Relaxed surfaces of Sr2NiSi (R3m)

Miller indices refer to the conventional cell with roughly a = 4.2 Å, c = 24.6 Å. A slab's termination, or an adsorbate's site, needn't be the most stable one. Unless it was free, the lattice is the bulk crystal's, which may come from another functional.

A (0001) slab (2 Ni, 2 Si and 4 Sr atoms, net moment 0.8 μB), relaxed in r2SCAN+rVV10 with the first 2 atoms held:
8
Lattice="4.1082 0 0 -2.0541 3.5578 0 0 0 27.7868" pbc="T T F"
Sr 0 0 11.87
Sr 0 2.372 15.916
Sr 0 0 7.809
Ni 2.054 1.186 9.785
Si 0 2.372 9.801
Ni 0 0 18.001
Si 2.054 1.186 17.987
Sr 0 2.372 19.979
